Relaxed structures: R-3m Bi4Se3(0001) on P42/mnm SnO2(101)

7 cells of Bi4Se3(0001) on 4 of SnO2(101), with [1-540] along [1-2-1]; the film is strained by +1.4% and −3.0% in the plane and +1.7% along its normal. The learned potential PET-MAD placed the film on the substrate, for up to three pairs of terminations. DFT then relaxed up to 6 Å on each side of the interface, with the rest of the substrate held and the rest of the film rigid, and the same atoms of each slab alone.

The interface (28 Bi, 112 O, 21 Se and 56 Sn atoms), relaxed in r2SCAN+rVV10:
217
Lattice="9.5039 5.7317 0 -9.5039 5.7317 0 0 0 44.8" pbc="T T F"
O 0.876 0.989 6.883
O -3.257 3.851 6.882
O 1.494 3.852 6.882
O 6.246 3.852 6.882
O -3.876 6.72 6.883
O 0.876 6.72 6.883
O 5.628 6.72 6.883
O 1.494 9.583 6.882
Sn -2.557 2.227 7.756
Sn 2.195 2.227 7.756
Sn -4.57 5.092 7.756
Sn 0.182 5.092 7.756
Sn 4.934 5.092 7.756
Sn -2.557 7.959 7.756
Sn 2.195 7.959 7.756
Sn 0.182 10.824 7.756
O -0.911 3.379 8.456
O 3.84 3.379 8.456
O -6.218 6.245 8.454
O -1.466 6.245 8.454
O 3.286 6.245 8.454
O 8.038 6.245 8.454
O -0.912 9.11 8.456
O 3.84 9.11 8.456
O -3.297 2.027 9.637
O 1.455 2.027 9.637
O -3.832 4.892 9.638
O 0.92 4.892 9.638
O 5.672 4.892 9.638
O -3.297 7.759 9.637
O 1.455 7.759 9.637
O 0.92 10.623 9.638
Sn -4.784 3.222 10.363
Sn -0.032 3.222 10.363
Sn 4.72 3.222 10.363
Sn -7.097 6.088 10.363
Sn -2.345 6.088 10.363
Sn 2.407 6.088 10.363
Sn 7.159 6.088 10.363
Sn -0.032 8.953 10.363
O -0.927 1.568 11.184
O -6.204 4.433 11.182
O -1.452 4.433 11.182
O 3.3 4.433 11.182
O -5.679 7.3 11.184
O -0.927 7.3 11.184
O 3.825 7.299 11.184
O -1.452 10.165 11.182
O -3.828 3.098 12.211
O 0.924 3.098 12.211
O -8.052 5.964 12.211
O -3.299 5.964 12.211
O 1.452 5.964 12.211
O 6.204 5.964 12.211
O -3.828 8.829 12.211
O 0.924 8.829 12.211
Sn 0 1.436 13.023
Sn -7.128 4.302 13.023
Sn -2.376 4.302 13.023
Sn 2.376 4.302 13.023
Sn 7.128 4.302 13.023
Sn -4.752 7.168 13.023
Sn 0 7.168 13.023
Sn 4.752 7.168 13.023
O -1.452 2.64 13.835
O 3.3 2.64 13.835
O -5.675 5.506 13.835
O -0.924 5.506 13.835
O 3.828 5.506 13.835
O 8.58 5.506 13.835
O -1.452 8.372 13.835
O 3.299 8.372 13.835
O 0.924 1.306 14.868
O -3.3 4.172 14.868
O 1.452 4.172 14.868
O 6.204 4.172 14.868
O -3.828 7.037 14.868
O 0.924 7.037 14.868
O 5.675 7.037 14.868
O 1.452 9.903 14.868
Sn -2.376 2.51 15.68
Sn 2.376 2.51 15.68
Sn -4.752 5.376 15.68
Sn 0 5.376 15.68
Sn 4.752 5.376 15.68
Sn -2.376 8.242 15.68
Sn 2.376 8.242 15.68
Sn 0 11.107 15.68
O -5.676 3.714 16.492
O -0.924 3.714 16.492
O 3.828 3.714 16.492
O -6.204 6.58 16.492
O -1.452 6.58 16.492
O 3.3 6.58 16.492
O 8.052 6.58 16.492
O -0.923 9.446 16.492
O -3.299 2.38 17.525
O 1.452 2.38 17.525
O -8.58 5.246 17.525
O -3.828 5.246 17.525
O 0.923 5.246 17.525
O 5.676 5.246 17.525
O -3.3 8.111 17.525
O 1.452 8.111 17.525
Sn -4.752 3.584 18.337
Sn 0 3.584 18.337
Sn 4.752 3.584 18.337
Sn -7.128 6.45 18.337
Sn -2.376 6.45 18.337
Sn 2.376 6.45 18.337
Sn 7.128 6.45 18.337
Sn 0 9.316 18.337
O -0.924 1.922 19.149
O -6.204 4.788 19.149
O -1.452 4.788 19.149
O 3.3 4.788 19.149
O -5.676 7.654 19.149
O -0.923 7.654 19.149
O 3.828 7.654 19.149
O -1.452 10.52 19.149
O -3.827 3.46 20.181
O 0.914 3.455 20.188
O 5.672 3.457 20.186
O -8.044 6.326 20.186
O -3.297 6.325 20.187
O 1.453 6.321 20.184
O 6.215 6.327 20.186
O 0.928 9.186 20.18
Sn 0.019 1.784 20.992
Sn -7.143 4.666 20.991
Sn -2.401 4.669 20.998
Sn 2.343 4.657 20.989
Sn 7.117 4.662 20.983
Sn -4.738 7.518 20.997
Sn 0.022 7.521 20.987
Sn 4.778 7.528 20.977
O -1.452 2.994 21.742
O 3.296 3 21.748
O 3.815 5.868 21.74
O -1.443 8.726 21.739
O 3.312 8.724 21.742
O -5.674 5.852 21.788
O -0.922 5.856 21.772
O 8.579 5.862 21.78
O 0.892 1.671 22.9
O -3.31 4.49 22.895
O 1.475 4.525 22.916
O 6.233 4.526 22.871
O -3.866 7.402 22.89
O 0.896 7.394 22.897
O 5.648 7.381 22.892
O 1.452 10.229 22.867
Sn -2.244 2.788 23.583
Sn 2.508 2.806 23.602
Sn 4.629 5.665 23.576
Sn 9.398 5.677 23.649
Sn -2.257 8.533 23.576
Sn 2.497 8.526 23.575
Sn -4.879 5.674 23.678
Sn -0.141 5.682 23.651
O -1.489 1.187 24.509
O -5.75 4.05 24.538
O 3.921 4.039 24.465
O -0.957 4.057 24.514
O -6.263 6.928 24.489
O -1.548 6.918 24.466
O 3.267 6.904 24.479
O -0.924 9.777 24.503
Bi -7.924 5.393 26.511
Bi 6.97 4.642 26.596
Bi 4.563 7.779 26.642
Bi -3.784 6.055 26.674
Bi 0.327 6.826 26.677
Bi -0.976 2.836 26.924
Bi 2.886 3.728 26.866
Bi -2.016 7.898 28.233
Bi 2.16 8.671 28.185
Bi -6.124 6.906 28.378
Bi 4.737 5.404 28.544
Bi 8.861 6.007 28.493
Bi -3.322 3.764 28.582
Bi 0.658 4.624 28.725
Se -5.699 4.6 31.147
Se 2.452 6.271 31.148
Se 6.525 7.068 31.145
Se -4.344 8.691 31.139
Se -0.265 9.498 31.148
Se 1.092 2.142 31.15
Se -1.629 5.446 31.15
Bi -1.192 2.989 32.682
Bi 2.882 3.807 32.682
Bi 6.955 4.626 32.682
Bi -7.98 5.445 32.682
Bi -3.907 6.264 32.682
Bi 0.166 7.083 32.682
Bi 4.239 7.902 32.682
Se -0.757 0.568 34.519
Se -3.472 3.843 34.519
Se 0.601 4.662 34.519
Se 4.674 5.48 34.519
Se -6.187 7.118 34.519
Se -2.114 7.937 34.519
Se 1.959 8.756 34.519
Bi 1.034 2.246 36.433
Bi -5.755 4.702 36.433
Bi -1.682 5.521 36.433
Bi 2.391 6.34 36.433
Bi 6.464 7.159 36.433
Bi -4.397 8.797 36.433
Bi -0.324 9.615 36.433
Se -1.243 3.083 37.914
Se 2.83 3.901 37.914
Se 6.903 4.72 37.914
Se -8.032 5.539 37.914
Se -3.959 6.358 37.914
Se 0.114 7.176 37.914
Se 4.188 7.995 37.914

The strained slab of R-3m Bi4Se3(0001) alone (28 Bi and 21 Se atoms), relaxed in r2SCAN+rVV10:
49
Lattice="9.5039 5.7317 0 -9.5039 5.7317 0 0 0 25.6" pbc="T T F"
Bi -1.07 2.886 7.262
Bi 3.003 3.704 7.262
Bi 7.076 4.523 7.262
Bi -7.859 5.342 7.262
Bi -3.785 6.161 7.262
Bi 0.288 6.98 7.262
Bi 4.361 7.798 7.262
Bi -0.637 0.458 9
Bi -3.352 3.733 9
Bi 0.721 4.552 9
Bi 4.794 5.371 9
Bi -6.068 7.008 9
Bi -1.995 7.827 9
Bi 2.079 8.646 9
Se 1.126 2.179 11.618
Se -5.662 4.635 11.618
Se -1.589 5.454 11.618
Se 2.484 6.273 11.618
Se 6.557 7.092 11.618
Se -4.304 8.729 11.618
Se -0.231 9.548 11.618
Bi -1.156 3.017 13.153
Bi 2.917 3.835 13.153
Bi 6.99 4.654 13.153
Bi -7.945 5.473 13.153
Bi -3.872 6.292 13.153
Bi 0.202 7.111 13.153
Bi 4.275 7.929 13.153
Se -0.721 0.596 14.99
Se -3.437 3.871 14.99
Se 0.636 4.689 14.99
Se 4.71 5.508 14.99
Se -6.152 7.146 14.99
Se -2.079 7.965 14.99
Se 1.994 8.784 14.99
Bi 1.069 2.274 16.903
Bi -5.719 4.73 16.903
Bi -1.646 5.549 16.903
Bi 2.427 6.368 16.903
Bi 6.5 7.187 16.903
Bi -4.362 8.825 16.903
Bi -0.289 9.643 16.903
Se -1.208 3.11 18.385
Se 2.865 3.929 18.385
Se 6.938 4.748 18.385
Se -7.996 5.567 18.385
Se -3.923 6.386 18.385
Se 0.15 7.204 18.385
Se 4.223 8.023 18.385

The interface (28 Bi, 112 O, 21 Se and 56 Sn atoms), relaxed in r2SCAN+rVV10:
217
Lattice="9.5039 5.7317 0 -9.5039 5.7317 0 0 0 44.8" pbc="T T F"
O 0.876 0.989 6.945
O -3.257 3.851 6.944
O 1.494 3.852 6.944
O 6.246 3.852 6.944
O -3.876 6.72 6.945
O 0.876 6.72 6.945
O 5.628 6.72 6.945
O 1.494 9.583 6.944
Sn -2.557 2.227 7.817
Sn 2.195 2.227 7.817
Sn -4.57 5.092 7.818
Sn 0.182 5.092 7.818
Sn 4.934 5.092 7.818
Sn -2.557 7.959 7.817
Sn 2.195 7.959 7.817
Sn 0.182 10.824 7.818
O -0.911 3.379 8.518
O 3.84 3.379 8.518
O -6.218 6.245 8.516
O -1.466 6.245 8.516
O 3.286 6.245 8.516
O 8.038 6.245 8.516
O -0.912 9.11 8.518
O 3.84 9.11 8.518
O -3.297 2.027 9.699
O 1.455 2.027 9.699
O -3.832 4.892 9.7
O 0.92 4.892 9.7
O 5.672 4.892 9.7
O -3.297 7.759 9.699
O 1.455 7.759 9.699
O 0.92 10.623 9.7
Sn -4.784 3.222 10.425
Sn -0.032 3.222 10.425
Sn 4.72 3.222 10.425
Sn -7.097 6.088 10.424
Sn -2.345 6.088 10.424
Sn 2.407 6.088 10.424
Sn 7.159 6.088 10.424
Sn -0.032 8.953 10.425
O -0.927 1.568 11.245
O -6.204 4.433 11.244
O -1.452 4.433 11.244
O 3.3 4.433 11.244
O -5.679 7.3 11.245
O -0.927 7.3 11.245
O 3.825 7.299 11.245
O -1.452 10.165 11.244
O -3.828 3.098 12.273
O 0.924 3.098 12.273
O -8.052 5.964 12.273
O -3.299 5.964 12.273
O 1.452 5.964 12.273
O 6.204 5.964 12.273
O -3.828 8.829 12.273
O 0.924 8.829 12.273
Sn 0 1.436 13.085
Sn -7.128 4.302 13.085
Sn -2.376 4.302 13.085
Sn 2.376 4.302 13.085
Sn 7.128 4.302 13.085
Sn -4.752 7.168 13.085
Sn 0 7.168 13.085
Sn 4.752 7.168 13.085
O -1.452 2.64 13.897
O 3.3 2.64 13.897
O -5.675 5.506 13.897
O -0.924 5.506 13.897
O 3.828 5.506 13.897
O 8.58 5.506 13.897
O -1.452 8.372 13.897
O 3.299 8.372 13.897
O 0.924 1.306 14.93
O -3.3 4.172 14.93
O 1.452 4.172 14.93
O 6.204 4.172 14.93
O -3.828 7.037 14.93
O 0.924 7.037 14.93
O 5.675 7.037 14.93
O 1.452 9.903 14.93
Sn -2.376 2.51 15.742
Sn 2.376 2.51 15.742
Sn -4.752 5.376 15.742
Sn 0 5.376 15.742
Sn 4.752 5.376 15.742
Sn -2.376 8.242 15.742
Sn 2.376 8.242 15.742
Sn 0 11.107 15.742
O -5.676 3.714 16.554
O -0.924 3.714 16.554
O 3.828 3.714 16.554
O -6.204 6.58 16.554
O -1.452 6.58 16.554
O 3.3 6.58 16.554
O 8.052 6.58 16.554
O -0.923 9.446 16.554
O -3.299 2.38 17.587
O 1.452 2.38 17.587
O -8.58 5.246 17.587
O -3.828 5.246 17.587
O 0.923 5.246 17.587
O 5.676 5.246 17.587
O -3.3 8.111 17.587
O 1.452 8.111 17.587
Sn -4.752 3.584 18.399
Sn 0 3.584 18.399
Sn 4.752 3.584 18.399
Sn -7.128 6.45 18.399
Sn -2.376 6.45 18.399
Sn 2.376 6.45 18.399
Sn 7.128 6.45 18.399
Sn 0 9.316 18.399
O -0.924 1.922 19.211
O -6.204 4.788 19.211
O -1.452 4.788 19.211
O 3.3 4.788 19.211
O -5.676 7.654 19.211
O -0.923 7.654 19.211
O 3.828 7.654 19.211
O -1.452 10.52 19.211
O 1.462 6.32 20.245
O 0.92 9.192 20.244
O -3.86 3.474 20.257
O 0.908 3.466 20.258
O 5.676 3.459 20.25
O -8.039 6.334 20.25
O -3.292 6.328 20.252
O 6.203 6.322 20.254
Sn 2.356 4.649 21.049
Sn 7.141 4.643 21.04
Sn 4.748 7.539 21.045
Sn 0.018 1.798 21.062
Sn -7.15 4.662 21.057
Sn -2.409 4.657 21.052
Sn -4.721 7.533 21.07
Sn 0.034 7.524 21.05
O -1.504 2.969 21.788
O 3.295 2.991 21.822
O -5.651 5.845 21.794
O -0.905 5.837 21.777
O 8.617 5.84 21.779
O 3.813 5.866 21.803
O -1.442 8.691 21.82
O 3.252 8.704 21.845
O 6.306 4.515 22.925
O 5.596 7.401 22.945
O 0.883 1.69 22.977
O -3.275 4.529 22.989
O 1.521 4.554 22.984
O 0.947 7.342 22.952
O -3.823 7.37 22.988
O 1.466 10.298 22.952
Sn -0.156 5.627 23.63
Sn 4.725 5.638 23.575
Sn -2.271 2.8 23.674
Sn 2.519 2.848 23.714
Sn -4.924 5.661 23.672
Sn 9.352 5.703 23.674
Sn -2.2 8.524 23.719
Sn 2.415 8.589 23.728
O -1.627 1.105 24.428
O -0.809 3.947 24.439
O -5.641 4 24.505
O 4.036 4.044 24.451
O -6.264 6.923 24.492
O -1.401 6.892 24.545
O -0.824 9.773 24.505
O 3.329 6.85 24.623
Se 1.238 8.535 26.335
Se 2.272 3.903 26.49
Se 5.863 7.86 26.476
Se -2.908 9.099 26.593
Se 0.118 0.873 26.727
Se -5.296 5.846 26.848
Bi 3.252 6.75 26.781
Se -1.486 5.081 26.884
Bi 4.359 2.668 28.112
Bi 7.254 5.874 28.066
Bi -7.667 5.035 28.22
Bi -1.051 7.464 28.188
Bi 0.296 3.45 28.311
Bi -3.688 4.238 28.403
Se 4.903 4.983 30.026
Se 0.821 5.83 29.985
Se -3.217 6.788 30.007
Se -0.52 9.957 30.025
Se 2.185 1.651 30.066
Se -1.926 2.353 30.111
Se 3.526 9.014 30.11
Bi -0.102 0.865 31.902
Bi 2.613 4.14 31.902
Bi -1.46 4.959 31.902
Bi -5.533 5.777 31.902
Bi 5.328 7.415 31.902
Bi 1.255 8.234 31.902
Bi -2.818 9.053 31.902
Se 0.327 3.286 33.42
Se -3.746 4.105 33.42
Se -7.819 4.924 33.42
Se 7.116 5.743 33.42
Se 3.043 6.561 33.42
Se -1.031 7.38 33.42
Se -5.104 8.199 33.42
Bi 2.079 1.581 36.066
Bi -1.994 2.4 36.066
Bi 4.795 4.856 36.066
Bi 0.721 5.675 36.066
Bi -3.352 6.494 36.066
Bi 3.437 8.951 36.066
Bi -0.636 9.769 36.066
Bi -0.205 0.728 37.834
Bi 2.51 4.003 37.834
Bi -1.563 4.822 37.834
Bi -5.636 5.641 37.834
Bi 5.226 7.278 37.834
Bi 1.152 8.097 37.834
Bi -2.921 8.916 37.834

The strained slab of R-3m Bi4Se3(0001) alone (28 Bi and 21 Se atoms), relaxed in r2SCAN+rVV10:
49
Lattice="9.5039 5.7317 0 -9.5039 5.7317 0 0 0 25.6" pbc="T T F"
Se -0.054 0.962 7.217
Se 2.662 4.238 7.217
Se -1.411 5.056 7.217
Se -5.484 5.875 7.217
Se 5.377 7.513 7.217
Se 1.304 8.332 7.217
Se -2.769 9.15 7.217
Bi 0.388 3.406 8.7
Bi -3.685 4.225 8.7
Bi -7.758 5.044 8.7
Bi 7.177 5.863 8.7
Bi 3.103 6.681 8.7
Bi -0.97 7.5 8.7
Bi -5.043 8.319 8.7
Se 2.171 1.719 10.614
Se -1.902 2.538 10.614
Se 4.886 4.995 10.614
Se 0.813 5.813 10.614
Se -3.26 6.632 10.614
Se 3.529 9.089 10.614
Se -0.544 9.907 10.614
Bi -0.109 0.875 12.45
Bi 2.607 4.151 12.45
Bi -1.467 4.969 12.45
Bi -5.54 5.788 12.45
Bi 5.322 7.426 12.45
Bi 1.249 8.245 12.45
Bi -2.824 9.063 12.45
Se 0.321 3.297 13.968
Se -3.752 4.115 13.968
Se -7.825 4.934 13.968
Se 7.109 5.753 13.968
Se 3.036 6.572 13.968
Se -1.037 7.391 13.968
Se -5.11 8.21 13.968
Bi 2.073 1.592 16.614
Bi -2 2.411 16.614
Bi 4.788 4.867 16.614
Bi 0.715 5.686 16.614
Bi -3.358 6.505 16.614
Bi 3.43 8.961 16.614
Bi -0.643 9.78 16.614
Bi -0.212 0.738 18.383
Bi 2.504 4.013 18.383
Bi -1.569 4.832 18.383
Bi -5.642 5.651 18.383
Bi 5.219 7.289 18.383
Bi 1.146 8.107 18.383
Bi -2.927 8.926 18.383
